Relaxed structures from a DFT study of atomic O adsorbed on Ir(111) precovered with 5.8 CO per nm²

They can include metastable forms and reference structures, such as a clean host or a free molecule. Learned potentials proposed many of the starting structures, and made any amorphous part.

A slab (C6Ir96O7), relaxed in rev-vdW-DF2 with the first 64 atoms held:
109
Lattice="10.9144 0 0 -5.4572 9.4522 0 0 0 27.5" pbc="T T F"
Ir 1.364 0.788 6
Ir 4.093 0.788 6
Ir 6.822 0.788 6
Ir 9.55 0.788 6
Ir 0 3.151 6
Ir 2.729 3.151 6
Ir 5.457 3.151 6
Ir 8.186 3.151 6
Ir -1.364 5.514 6
Ir 1.364 5.514 6
Ir 4.093 5.514 6
Ir 6.822 5.514 6
Ir -2.729 7.877 6
Ir 0 7.877 6
Ir 2.729 7.877 6
Ir 5.457 7.877 6
Ir 0 0 8.228
Ir 2.729 0 8.228
Ir 5.457 0 8.228
Ir 8.186 0 8.228
Ir -1.364 2.363 8.228
Ir 1.364 2.363 8.228
Ir 4.093 2.363 8.228
Ir 6.822 2.363 8.228
Ir -2.729 4.726 8.228
Ir 0 4.726 8.228
Ir 2.729 4.726 8.228
Ir 5.457 4.726 8.228
Ir -4.093 7.089 8.228
Ir -1.364 7.089 8.228
Ir 1.364 7.089 8.228
Ir 4.093 7.089 8.228
Ir 0 1.575 10.456
Ir 2.729 1.575 10.456
Ir 5.457 1.575 10.456
Ir 8.186 1.575 10.456
Ir -1.364 3.938 10.456
Ir 1.364 3.938 10.456
Ir 4.093 3.938 10.456
Ir 6.822 3.938 10.456
Ir -2.729 6.301 10.456
Ir 0 6.301 10.456
Ir 2.729 6.301 10.456
Ir 5.457 6.301 10.456
Ir -4.093 8.665 10.456
Ir -1.364 8.665 10.456
Ir 1.364 8.665 10.456
Ir 4.093 8.665 10.456
Ir 1.364 0.788 12.684
Ir 4.093 0.788 12.684
Ir 6.822 0.788 12.684
Ir 9.55 0.788 12.684
Ir 0 3.151 12.684
Ir 2.729 3.151 12.684
Ir 5.457 3.151 12.684
Ir 8.186 3.151 12.684
Ir -1.364 5.514 12.684
Ir 1.364 5.514 12.684
Ir 4.093 5.514 12.684
Ir 6.822 5.514 12.684
Ir -2.729 7.877 12.684
Ir 0 7.877 12.684
Ir 2.729 7.877 12.684
Ir 5.457 7.877 12.684
Ir 0 0.004 14.892
Ir 2.739 0 14.893
Ir -1.35 2.37 14.925
Ir 1.355 2.374 14.922
Ir 4.096 2.363 14.899
Ir 6.825 2.361 14.886
Ir -2.725 4.725 14.896
Ir -0.008 4.72 14.892
Ir 2.741 4.719 14.889
Ir 5.449 4.729 14.925
Ir -1.342 7.092 14.918
Ir 1.368 7.099 14.893
Ir 4.089 7.067 14.92
Ir 6.822 7.078 14.895
Ir 0 9.437 14.921
Ir 2.73 9.447 14.898
Ir -2.712 6.301 17.044
Ir -4.085 8.656 17.033
Ir 4.102 8.657 17.043
Ir 2.735 1.574 17.051
Ir 5.482 1.579 17.053
Ir 8.175 1.575 17.055
Ir 1.383 3.937 17.1
Ir 6.837 3.911 17.061
Ir 0.008 6.285 17.105
Ir 2.732 6.301 17.109
Ir 0.022 1.546 17.29
Ir -1.399 3.935 17.303
Ir 4.126 3.895 17.288
Ir 5.483 6.316 17.285
Ir -1.385 8.665 17.296
Ir 1.395 8.695 17.3
O 1.373 5.507 18.443
C 0.102 1.363 19.128
C 4.029 3.76 19.128
C -1.461 4.084 19.142
C 5.611 6.464 19.124
C -1.569 8.691 19.134
C 1.567 8.679 19.138
O 0.159 1.245 20.276
O 3.971 3.672 20.278
O -1.502 4.176 20.293
O 5.693 6.562 20.272
O -1.688 8.705 20.284
O 1.679 8.672 20.287

A slab (C6Ir96O7), relaxed in rev-vdW-DF2 with the first 64 atoms held:
109
Lattice="10.9144 0 0 -5.4572 9.4522 0 0 0 27.5" pbc="T T F"
Ir 1.364 0.788 6
Ir 4.093 0.788 6
Ir 6.822 0.788 6
Ir 9.55 0.788 6
Ir 0 3.151 6
Ir 2.729 3.151 6
Ir 5.457 3.151 6
Ir 8.186 3.151 6
Ir -1.364 5.514 6
Ir 1.364 5.514 6
Ir 4.093 5.514 6
Ir 6.822 5.514 6
Ir -2.729 7.877 6
Ir 0 7.877 6
Ir 2.729 7.877 6
Ir 5.457 7.877 6
Ir 0 0 8.228
Ir 2.729 0 8.228
Ir 5.457 0 8.228
Ir 8.186 0 8.228
Ir -1.364 2.363 8.228
Ir 1.364 2.363 8.228
Ir 4.093 2.363 8.228
Ir 6.822 2.363 8.228
Ir -2.729 4.726 8.228
Ir 0 4.726 8.228
Ir 2.729 4.726 8.228
Ir 5.457 4.726 8.228
Ir -4.093 7.089 8.228
Ir -1.364 7.089 8.228
Ir 1.364 7.089 8.228
Ir 4.093 7.089 8.228
Ir 0 1.575 10.456
Ir 2.729 1.575 10.456
Ir 5.457 1.575 10.456
Ir 8.186 1.575 10.456
Ir -1.364 3.938 10.456
Ir 1.364 3.938 10.456
Ir 4.093 3.938 10.456
Ir 6.822 3.938 10.456
Ir -2.729 6.301 10.456
Ir 0 6.301 10.456
Ir 2.729 6.301 10.456
Ir 5.457 6.301 10.456
Ir -4.093 8.665 10.456
Ir -1.364 8.665 10.456
Ir 1.364 8.665 10.456
Ir 4.093 8.665 10.456
Ir 1.364 0.788 12.684
Ir 4.093 0.788 12.684
Ir 6.822 0.788 12.684
Ir 9.55 0.788 12.684
Ir 0 3.151 12.684
Ir 2.729 3.151 12.684
Ir 5.457 3.151 12.684
Ir 8.186 3.151 12.684
Ir -1.364 5.514 12.684
Ir 1.364 5.514 12.684
Ir 4.093 5.514 12.684
Ir 6.822 5.514 12.684
Ir -2.729 7.877 12.684
Ir 0 7.877 12.684
Ir 2.729 7.877 12.684
Ir 5.457 7.877 12.684
Ir 0.003 0.007 14.896
Ir 8.186 0.003 14.914
Ir -1.353 2.357 14.885
Ir 1.36 2.357 14.896
Ir 4.098 2.366 14.896
Ir 6.815 2.357 14.88
Ir -2.727 4.735 14.88
Ir -0.003 4.724 14.914
Ir 2.739 4.727 14.899
Ir -1.341 7.099 14.924
Ir 1.36 7.091 14.919
Ir 4.097 7.079 14.899
Ir 6.822 7.083 14.896
Ir -2.718 9.446 14.888
Ir 0.004 9.427 14.924
Ir 5.458 4.726 14.955
Ir 2.741 1.571 17.042
Ir 1.369 3.922 17.044
Ir -4.083 8.656 17.042
Ir 4.11 8.669 17.044
Ir 5.445 1.568 17.051
Ir 8.202 1.579 17.105
Ir -1.359 3.922 17.105
Ir 6.849 3.922 17.114
Ir -2.729 6.316 17.051
Ir 2.744 6.292 17.061
Ir 0.047 1.548 17.299
Ir 4.088 3.916 17.284
Ir 0.01 6.254 17.279
Ir 5.475 6.317 17.284
Ir -1.387 8.678 17.314
Ir 1.411 8.68 17.279
O 8.205 3.14 18.452
C 0.049 1.546 19.146
C 3.981 3.76 19.125
C 0.03 6.03 19.115
C 5.556 6.488 19.125
C -1.584 8.792 19.145
C 1.614 8.774 19.115
O 0.055 1.542 20.3
O 3.926 3.663 20.275
O 0.041 5.885 20.262
O 5.612 6.585 20.275
O 1.746 8.837 20.262
O -1.708 8.864 20.292

A slab (C6Ir96O7), relaxed in rev-vdW-DF2 with the first 64 atoms held:
109
Lattice="10.9144 0 0 -5.4572 9.4522 0 0 0 27.5" pbc="T T F"
Ir 1.364 0.788 6
Ir 4.093 0.788 6
Ir 6.822 0.788 6
Ir 9.55 0.788 6
Ir 0 3.151 6
Ir 2.729 3.151 6
Ir 5.457 3.151 6
Ir 8.186 3.151 6
Ir -1.364 5.514 6
Ir 1.364 5.514 6
Ir 4.093 5.514 6
Ir 6.822 5.514 6
Ir -2.729 7.877 6
Ir 0 7.877 6
Ir 2.729 7.877 6
Ir 5.457 7.877 6
Ir 0 0 8.228
Ir 2.729 0 8.228
Ir 5.457 0 8.228
Ir 8.186 0 8.228
Ir -1.364 2.363 8.228
Ir 1.364 2.363 8.228
Ir 4.093 2.363 8.228
Ir 6.822 2.363 8.228
Ir -2.729 4.726 8.228
Ir 0 4.726 8.228
Ir 2.729 4.726 8.228
Ir 5.457 4.726 8.228
Ir -4.093 7.089 8.228
Ir -1.364 7.089 8.228
Ir 1.364 7.089 8.228
Ir 4.093 7.089 8.228
Ir 0 1.575 10.456
Ir 2.729 1.575 10.456
Ir 5.457 1.575 10.456
Ir 8.186 1.575 10.456
Ir -1.364 3.938 10.456
Ir 1.364 3.938 10.456
Ir 4.093 3.938 10.456
Ir 6.822 3.938 10.456
Ir -2.729 6.301 10.456
Ir 0 6.301 10.456
Ir 2.729 6.301 10.456
Ir 5.457 6.301 10.456
Ir -4.093 8.665 10.456
Ir -1.364 8.665 10.456
Ir 1.364 8.665 10.456
Ir 4.093 8.665 10.456
Ir 1.364 0.788 12.684
Ir 4.093 0.788 12.684
Ir 6.822 0.788 12.684
Ir 9.55 0.788 12.684
Ir 0 3.151 12.684
Ir 2.729 3.151 12.684
Ir 5.457 3.151 12.684
Ir 8.186 3.151 12.684
Ir -1.364 5.514 12.684
Ir 1.364 5.514 12.684
Ir 4.093 5.514 12.684
Ir 6.822 5.514 12.684
Ir -2.729 7.877 12.684
Ir 0 7.877 12.684
Ir 2.729 7.877 12.684
Ir 5.457 7.877 12.684
Ir 8.182 0.001 14.917
Ir 1.367 2.384 14.905
Ir 4.114 2.361 14.902
Ir 6.833 2.353 14.903
Ir 9.54 2.373 14.928
Ir -2.724 4.717 14.901
Ir -0.004 4.725 14.883
Ir 2.752 4.723 14.886
Ir 5.459 4.725 14.927
Ir -1.341 7.093 14.918
Ir 1.372 7.095 14.886
Ir 4.087 7.068 14.924
Ir 6.827 7.075 14.894
Ir -2.711 9.447 14.892
Ir 0.012 9.44 14.929
Ir 5.447 9.45 14.886
Ir -2.713 6.301 17.047
Ir -4.104 8.681 17.044
Ir 0.044 1.56 17.06
Ir 2.712 1.575 17.054
Ir 5.466 1.573 17.063
Ir 1.38 3.906 17.114
Ir 6.837 3.93 17.066
Ir 0.01 6.283 17.089
Ir 2.74 6.287 17.098
Ir 4.129 8.659 17.054
Ir 8.207 1.568 17.28
Ir -1.368 3.948 17.296
Ir 4.126 3.892 17.29
Ir 5.491 6.319 17.296
Ir -1.397 8.666 17.294
Ir 1.376 8.653 17.284
O 1.381 5.484 18.431
C 8.204 1.593 19.127
C 4.04 3.753 19.131
C -1.26 4.198 19.125
C 5.617 6.464 19.135
C 1.454 8.394 19.114
C -1.618 8.709 19.13
O 8.209 1.614 20.282
O 3.991 3.659 20.281
O -1.179 4.373 20.263
O 5.699 6.562 20.283
O 1.495 8.205 20.253
O -1.768 8.735 20.275

A slab (C6Ir96O7), relaxed in rev-vdW-DF2 with the first 64 atoms held:
109
Lattice="10.9144 0 0 -5.4572 9.4522 0 0 0 27.5" pbc="T T F"
Ir 1.364 0.788 6
Ir 4.093 0.788 6
Ir 6.822 0.788 6
Ir 9.55 0.788 6
Ir 0 3.151 6
Ir 2.729 3.151 6
Ir 5.457 3.151 6
Ir 8.186 3.151 6
Ir -1.364 5.514 6
Ir 1.364 5.514 6
Ir 4.093 5.514 6
Ir 6.822 5.514 6
Ir -2.729 7.877 6
Ir 0 7.877 6
Ir 2.729 7.877 6
Ir 5.457 7.877 6
Ir 0 0 8.228
Ir 2.729 0 8.228
Ir 5.457 0 8.228
Ir 8.186 0 8.228
Ir -1.364 2.363 8.228
Ir 1.364 2.363 8.228
Ir 4.093 2.363 8.228
Ir 6.822 2.363 8.228
Ir -2.729 4.726 8.228
Ir 0 4.726 8.228
Ir 2.729 4.726 8.228
Ir 5.457 4.726 8.228
Ir -4.093 7.089 8.228
Ir -1.364 7.089 8.228
Ir 1.364 7.089 8.228
Ir 4.093 7.089 8.228
Ir 0 1.575 10.456
Ir 2.729 1.575 10.456
Ir 5.457 1.575 10.456
Ir 8.186 1.575 10.456
Ir -1.364 3.938 10.456
Ir 1.364 3.938 10.456
Ir 4.093 3.938 10.456
Ir 6.822 3.938 10.456
Ir -2.729 6.301 10.456
Ir 0 6.301 10.456
Ir 2.729 6.301 10.456
Ir 5.457 6.301 10.456
Ir -4.093 8.665 10.456
Ir -1.364 8.665 10.456
Ir 1.364 8.665 10.456
Ir 4.093 8.665 10.456
Ir 1.364 0.788 12.684
Ir 4.093 0.788 12.684
Ir 6.822 0.788 12.684
Ir 9.55 0.788 12.684
Ir 0 3.151 12.684
Ir 2.729 3.151 12.684
Ir 5.457 3.151 12.684
Ir 8.186 3.151 12.684
Ir -1.364 5.514 12.684
Ir 1.364 5.514 12.684
Ir 4.093 5.514 12.684
Ir 6.822 5.514 12.684
Ir -2.729 7.877 12.684
Ir 0 7.877 12.684
Ir 2.729 7.877 12.684
Ir 5.457 7.877 12.684
Ir 2.753 0 14.928
Ir 5.457 0.004 14.925
Ir 8.189 0.001 14.921
Ir 4.093 2.338 14.924
Ir -1.358 2.352 14.872
Ir 1.383 2.355 14.889
Ir 6.817 2.353 14.879
Ir -2.728 4.735 14.883
Ir -0.015 4.726 14.9
Ir 2.74 4.728 14.895
Ir 5.467 4.716 14.9
Ir -4.08 7.094 14.901
Ir -1.368 7.093 14.919
Ir 1.376 7.095 14.9
Ir 4.088 7.091 14.921
Ir -5.448 9.435 14.9
Ir 0.026 1.568 17.041
Ir 1.344 3.937 17.044
Ir 8.208 1.575 17.094
Ir -1.322 3.93 17.123
Ir 4.117 3.949 17.05
Ir 6.821 3.945 17.102
Ir 0.011 6.261 17.052
Ir 5.47 6.273 17.059
Ir -4.093 8.662 17.057
Ir 1.392 8.663 17.061
Ir 2.697 1.603 17.308
Ir 5.476 1.588 17.284
Ir -2.747 6.3 17.29
Ir 2.723 6.272 17.29
Ir -1.327 8.636 17.273
Ir 4.116 8.674 17.284
O 8.217 3.154 18.419
C 2.49 1.707 19.14
C 5.671 1.772 19.114
C -2.905 6.108 19.122
C 2.651 6.11 19.129
C -1.17 8.531 19.111
C 4.235 8.799 19.125
O 2.357 1.773 20.286
O 5.801 1.905 20.254
O -3.02 5.969 20.263
O 2.607 6 20.278
O -1.058 8.466 20.26
O 4.312 8.886 20.274

A slab (C6Ir96O6), relaxed in rev-vdW-DF2 with the first 64 atoms held:
108
Lattice="10.9144 0 0 -5.4572 9.4522 0 0 0 27.5" pbc="T T F"
Ir 1.364 0.788 6
Ir 4.093 0.788 6
Ir 6.822 0.788 6
Ir 9.55 0.788 6
Ir 0 3.151 6
Ir 2.729 3.151 6
Ir 5.457 3.151 6
Ir 8.186 3.151 6
Ir -1.364 5.514 6
Ir 1.364 5.514 6
Ir 4.093 5.514 6
Ir 6.822 5.514 6
Ir -2.729 7.877 6
Ir 0 7.877 6
Ir 2.729 7.877 6
Ir 5.457 7.877 6
Ir 0 0 8.228
Ir 2.729 0 8.228
Ir 5.457 0 8.228
Ir 8.186 0 8.228
Ir -1.364 2.363 8.228
Ir 1.364 2.363 8.228
Ir 4.093 2.363 8.228
Ir 6.822 2.363 8.228
Ir -2.729 4.726 8.228
Ir 0 4.726 8.228
Ir 2.729 4.726 8.228
Ir 5.457 4.726 8.228
Ir -4.093 7.089 8.228
Ir -1.364 7.089 8.228
Ir 1.364 7.089 8.228
Ir 4.093 7.089 8.228
Ir 0 1.575 10.456
Ir 2.729 1.575 10.456
Ir 5.457 1.575 10.456
Ir 8.186 1.575 10.456
Ir -1.364 3.938 10.456
Ir 1.364 3.938 10.456
Ir 4.093 3.938 10.456
Ir 6.822 3.938 10.456
Ir -2.729 6.301 10.456
Ir 0 6.301 10.456
Ir 2.729 6.301 10.456
Ir 5.457 6.301 10.456
Ir -4.093 8.665 10.456
Ir -1.364 8.665 10.456
Ir 1.364 8.665 10.456
Ir 4.093 8.665 10.456
Ir 1.364 0.788 12.684
Ir 4.093 0.788 12.684
Ir 6.822 0.788 12.684
Ir 9.55 0.788 12.684
Ir 0 3.151 12.684
Ir 2.729 3.151 12.684
Ir 5.457 3.151 12.684
Ir 8.186 3.151 12.684
Ir -1.364 5.514 12.684
Ir 1.364 5.514 12.684
Ir 4.093 5.514 12.684
Ir 6.822 5.514 12.684
Ir -2.729 7.877 12.684
Ir 0 7.877 12.684
Ir 2.729 7.877 12.684
Ir 5.457 7.877 12.684
Ir 0.001 0.006 14.896
Ir -1.349 2.369 14.925
Ir 1.355 2.355 14.901
Ir 4.097 2.364 14.9
Ir 6.826 2.36 14.891
Ir -2.724 4.723 14.898
Ir -0.005 4.72 14.908
Ir 2.74 4.72 14.906
Ir 5.45 4.729 14.927
Ir -1.354 7.101 14.9
Ir 1.371 7.097 14.909
Ir 4.106 7.078 14.899
Ir 6.821 7.078 14.895
Ir 0.001 9.436 14.923
Ir 2.729 9.449 14.899
Ir -2.717 9.451 14.894
Ir -2.715 6.299 17.043
Ir -4.082 8.654 17.037
Ir 4.107 8.662 17.044
Ir 2.738 1.572 17.05
Ir 5.482 1.58 17.056
Ir 8.173 1.576 17.061
Ir 1.375 3.942 17.056
Ir 6.84 3.911 17.065
Ir 0.021 6.288 17.057
Ir 2.729 6.288 17.063
Ir 0.026 1.549 17.297
Ir 4.092 3.911 17.291
Ir -1.367 3.956 17.305
Ir 5.475 6.315 17.292
Ir -1.379 8.658 17.302
Ir 1.404 8.657 17.301
C 0.118 1.382 19.134
C 4.003 3.757 19.129
C -1.443 4.112 19.142
C 5.584 6.468 19.13
C 1.588 8.647 19.138
C -1.557 8.66 19.139
O 0.177 1.271 20.283
O 3.947 3.656 20.279
O -1.494 4.213 20.292
O 5.66 6.565 20.279
O 1.71 8.641 20.287
O -1.673 8.665 20.289
